Relaxed surfaces of Ba2MnSi2O7 (P-421m)

Miller indices refer to the conventional cell with roughly a = 8.4 Å, c = 5.4 Å. A slab's termination, or an adsorbate's site, needn't be the most stable one. Unless it was free, the lattice is the bulk crystal's, which may come from another functional.

A (101) slab (12 Ba, 6 Mn, 42 O and 12 Si atoms), relaxed in r2SCAN:
72
Lattice="8.3428 0 0 0 9.9283 0 0 0 30.6514" pbc="T T F"
O 6.866 9.564 8.074
Ba 7.171 7.166 8.219
O 7.645 2.044 9.317
O 0.971 7.496 9.294
Si 7.105 0.529 9.363
O 4.993 7.411 9.652
Mn 4.267 9.194 10.024
O 5.718 0.562 10.31
O 8.217 9.685 10.389
Ba 5.705 3.241 10.528
Si 1.045 8.491 10.517
O 6.689 5.789 10.731
O 2.439 9.348 10.744
Si 5.294 6.6 11.032
Ba 1.257 2.055 11.219
O 4.146 5.424 11.216
O 1.622 4.623 11.618
Mn 0.052 5.84 11.875
O 0.671 7.796 11.964
Si 3.09 4.719 12.295
O 5.28 7.581 12.319
O 3.635 3.158 12.364
O 7.21 2.555 12.47
Ba 6.979 9.624 12.789
Ba 2.801 8.404 13.405
O 1.185 0.663 13.631
O 7.679 4.985 13.645
O 3.131 5.53 13.69
Si 7.237 3.429 13.819
Mn 4.197 2.327 14.141
O 4.842 0.396 14.322
O 5.861 3.39 14.698
O 0.03 2.767 14.839
Ba 5.587 6.092 14.932
Si 1.15 1.535 14.976
O 2.529 2.341 15.323
O 6.701 8.738 15.327
Ba 1.416 4.987 15.716
Si 5.322 9.544 15.673
O 4.201 8.312 15.81
O 1.69 7.688 15.951
O 0.671 0.755 16.328
Mn 0.026 8.752 16.508
Si 3.066 7.65 16.83
O 5.356 0.487 17.018
O 7.302 5.549 16.959
O 3.507 6.093 17.004
Ba 6.972 2.675 17.244
Ba 2.808 1.455 17.86
O 3.039 8.523 18.179
O 1.109 3.497 18.33
O 7.806 7.921 18.286
Si 7.261 6.36 18.355
O 4.842 3.283 18.685
Mn 4.223 5.238 18.774
O 5.793 6.455 19.032
O 8.318 5.655 19.433
Ba 5.429 9.023 19.43
Si 1.123 4.478 19.616
O 6.61 1.73 19.905
O 2.518 5.29 19.918
Si 5.216 2.587 20.132
Ba 1.534 7.838 20.12
O 1.547 0.588 20.34
O 4.046 1.394 20.261
Mn 0.096 1.885 20.625
O 0.822 3.668 20.997
Si 2.934 0.621 21.287
O 3.474 9.035 21.333
O 5.143 3.582 21.355
Ba 3 3.913 22.429
O 2.695 1.515 22.575

A (001) slab (8 Ba, 4 Mn, 28 O and 8 Si atoms), relaxed in r2SCAN:
48
Lattice="8.3428 0 0 0 8.3428 0 0 0 26.4602" pbc="T T F"
Ba 2.827 1.345 8.297
Ba 5.516 6.998 8.297
O 5.241 1.07 9.185
O 3.101 7.273 9.185
O 0.747 1.623 9.599
O 2.548 3.423 9.601
O 5.794 4.919 9.601
O 7.596 6.72 9.599
O 0 4.171 9.764
Si 1.094 3.076 10.289
Si 7.249 5.266 10.289
Mn 0 0 10.535
Mn 4.171 4.171 10.537
Si 5.297 1.126 10.798
Si 3.045 7.217 10.798
O 4.171 0 11.33
O 6.677 0.647 11.506
O 4.82 2.506 11.507
O 3.523 5.837 11.507
O 1.665 7.695 11.506
O 1.135 3.033 11.902
O 7.208 5.309 11.902
Ba 6.959 2.79 13.165
Ba 1.384 5.553 13.165
Ba 2.79 1.384 13.296
Ba 5.553 6.959 13.296
O 5.309 1.135 14.558
O 3.033 7.208 14.558
O 0.647 1.665 14.954
O 2.506 3.523 14.953
O 5.837 4.82 14.953
O 7.695 6.677 14.954
O 0 4.171 15.13
Si 1.126 3.045 15.662
Si 7.217 5.297 15.662
Mn 0 0 15.925
Mn 4.171 4.171 15.924
Si 5.266 1.094 16.171
Si 3.076 7.249 16.171
O 4.171 0 16.696
O 6.72 0.747 16.861
O 4.919 2.548 16.859
O 3.423 5.794 16.859
O 1.623 7.596 16.861
O 1.07 3.101 17.275
O 7.273 5.241 17.275
Ba 6.998 2.827 18.164
Ba 1.345 5.516 18.164

A (102) slab (16 Ba, 8 Mn, 56 O and 16 Si atoms), relaxed in r2SCAN:
96
Lattice="8.3428 0 0 0 17.5322 0 0 0 28.9389" pbc="T T F"
Ba 7.003 13.42 8.159
O 6.187 15.762 8.732
O 0.945 13.704 8.95
O 4.845 13.257 9.64
Ba 1.338 7.996 9.959
Mn 4.316 15.11 10.006
O 6.867 11.766 10.135
Si 6.863 16.356 10.069
O 7.403 0.328 10.215
Si 1.078 14.311 10.404
O 1.774 10.347 10.594
O 4.433 10.819 10.632
O 8.135 15.402 10.619
Si 5.385 12.148 10.705
Ba 7.144 5.264 10.842
O 2.433 15.177 10.771
O 7.295 7.817 10.946
O 3.387 8.49 11.236
Mn 0.144 11.357 11.23
O 5.658 16.117 11.204
Si 3.183 10.113 11.404
O 1.144 5.881 11.551
O 0.814 13.266 11.652
Ba 5.639 1.117 11.912
Ba 1.196 17.376 12.102
O 5.091 5.472 12.234
O 5.387 12.718 12.23
Si 7.277 8.427 12.443
Mn 4.246 7.283 12.566
O 7.781 9.961 12.616
O 6.665 3.505 12.725
O 3.113 10.614 12.94
O 4.086 3.144 12.999
Ba 7.02 14.652 13.034
Si 1.177 6.286 13.111
O 1.541 2.272 13.156
Si 5.292 4.248 13.284
O 0.063 7.524 13.308
O 5.908 8.205 13.294
Ba 2.884 13.388 13.258
O 7.263 0.066 13.548
O 3.514 0.628 13.485
O 2.567 6.912 13.669
Si 3.015 2.165 13.813
Mn 8.324 3.266 13.952
O 1.202 15.491 14.092
O 0.651 5.162 14.167
Ba 5.632 10.725 14.184
Ba 1.461 9.432 14.739
O 5.373 4.666 14.831
O 4.822 14.995 14.756
Mn 4.153 16.891 14.971
Si 7.186 0.46 15.11
O 6.738 13.245 15.255
O 7.686 1.997 15.438
O 3.092 2.559 15.375
O 1.736 11.953 15.629
O 4.234 12.633 15.615
Si 1.12 15.909 15.639
Ba 7.055 6.769 15.666
O 5.712 0.353 15.767
Si 5.348 13.871 15.812
Ba 2.848 5.505 15.889
O 8.257 17.013 15.924
O 7.284 9.543 15.983
O 2.494 16.652 16.198
O 3.609 10.196 16.307
Mn 0.074 12.874 16.357
Si 3.106 11.73 16.481
O 1.216 7.44 16.692
O 0.92 14.685 16.689
Ba 5.367 2.781 16.821
Ba 1.467 1.508 17.011
O 4.985 6.891 17.272
O 5.315 14.276 17.372
Si 7.354 10.044 17.52
O 1.486 4.04 17.719
Mn 4.316 8.8 17.693
O 7.559 11.667 17.687
O 3.124 12.34 17.978
Ba 2.973 14.893 18.082
O 6.604 4.98 18.152
Si 1.214 8.009 18.217
O 3.963 4.755 18.304
O 0.261 9.338 18.291
O 5.945 9.811 18.329
Si 5.249 5.846 18.519
O 3.232 2.297 18.708
O 2.695 8.391 18.788
Si 2.691 3.801 18.854
Mn 0.144 5.047 18.917
Ba 5.51 12.161 18.964
O 0.673 6.899 19.282
O 5.116 6.453 19.974
O 2.014 4.395 20.191
Ba 2.831 6.737 20.764

A (201) slab (16 Ba, 8 Mn, 56 O and 16 Si atoms), relaxed in r2SCAN with the first 48 atoms held:
96
Lattice="8.3428 0 0 0 13.6191 0 0 0 30.8469" pbc="T T F"
O 3.009 13.125 12.229
O 7.701 12.515 12.397
O 6.673 3.017 12.667
Si 5.296 3.894 12.736
Si 7.218 11.089 13.035
O 0.642 5.195 13.056
Ba 5.553 0.383 13.186
O 4.171 2.806 13.316
Ba 6.961 7.275 13.25
O 1.669 2.23 13.682
O 5.334 5.184 13.689
Mn 0 3.398 13.775
Mn 4.171 10.207 13.775
O 1.162 8.421 13.861
O 5.841 11.375 13.868
O 0 10.8 14.234
Ba 2.79 6.33 14.299
Ba 1.382 13.222 14.363
Si 3.046 2.516 14.515
O 4.813 8.41 14.494
Si 1.125 9.711 14.813
O 2.502 10.589 14.882
O 3.53 1.091 15.152
O 7.18 0.48 15.321
O 3.009 3.76 15.526
O 7.701 3.15 15.694
O 6.673 7.271 15.965
Si 5.296 8.148 16.033
Si 7.218 1.725 16.332
O 0.642 9.449 16.353
Ba 5.553 4.637 16.483
Ba 6.961 11.53 16.547
O 4.171 7.06 16.613
O 1.669 6.485 16.979
O 5.334 9.438 16.986
Mn 4.171 0.843 17.072
Mn 0 7.652 17.072
O 5.841 2.01 17.165
O 1.162 12.675 17.158
O 0 1.435 17.531
Ba 2.79 10.584 17.596
Ba 1.382 3.857 17.661
Si 3.046 6.77 17.812
O 4.813 12.665 17.791
Si 1.125 0.346 18.111
O 2.502 1.224 18.179
O 3.53 5.345 18.449
O 7.18 4.735 18.618
O 5.269 0.929 8.3
O 6.007 5.688 9.184
O 7.43 8.204 9.283
O 6.574 12.517 9.608
Si 5.307 13.597 9.557
Ba 6.613 3.073 9.683
Si 6.776 6.891 9.938
Ba 5.622 9.993 9.884
O 4.036 12.482 9.858
Mn 4.234 5.939 10.499
O 1.626 11.53 10.498
Mn 8.25 12.373 10.465
O 0.907 3.877 10.678
O 5.324 1.011 10.826
O 8.021 6.294 10.916
O 5.569 7.422 10.977
Ba 1.213 8.852 10.981
Ba 2.815 2.075 11.074
Si 3.087 11.952 11.124
O 4.704 4.122 11.228
O 2.31 6.203 11.212
Si 0.932 5.295 11.428
O 3.69 10.526 11.706
O 7.254 9.903 11.953
O 3.083 7.957 18.893
O 7.861 7.333 19.141
Si 5.104 12.565 19.418
O 0.533 0.119 19.619
O 6.482 11.656 19.634
Si 7.258 5.907 19.723
Ba 6.986 2.165 19.773
Ba 5.384 9.007 19.866
O 1.398 10.437 19.87
O 3.85 11.565 19.931
O 1.153 3.23 20.02
O 5.078 0.363 20.168
O 5.797 6.33 20.348
Mn 0.063 11.921 20.347
Mn 4.079 5.486 20.382
Si 2.605 10.968 20.908
O 8.207 5.377 20.989
Ba 1.45 7.866 20.963
Ba 2.442 1.168 21.165
O 2.402 5.343 21.239
Si 1.135 4.263 21.29
O 3.259 9.656 21.564
O 1.836 12.171 21.663
O 1.098 3.311 22.546
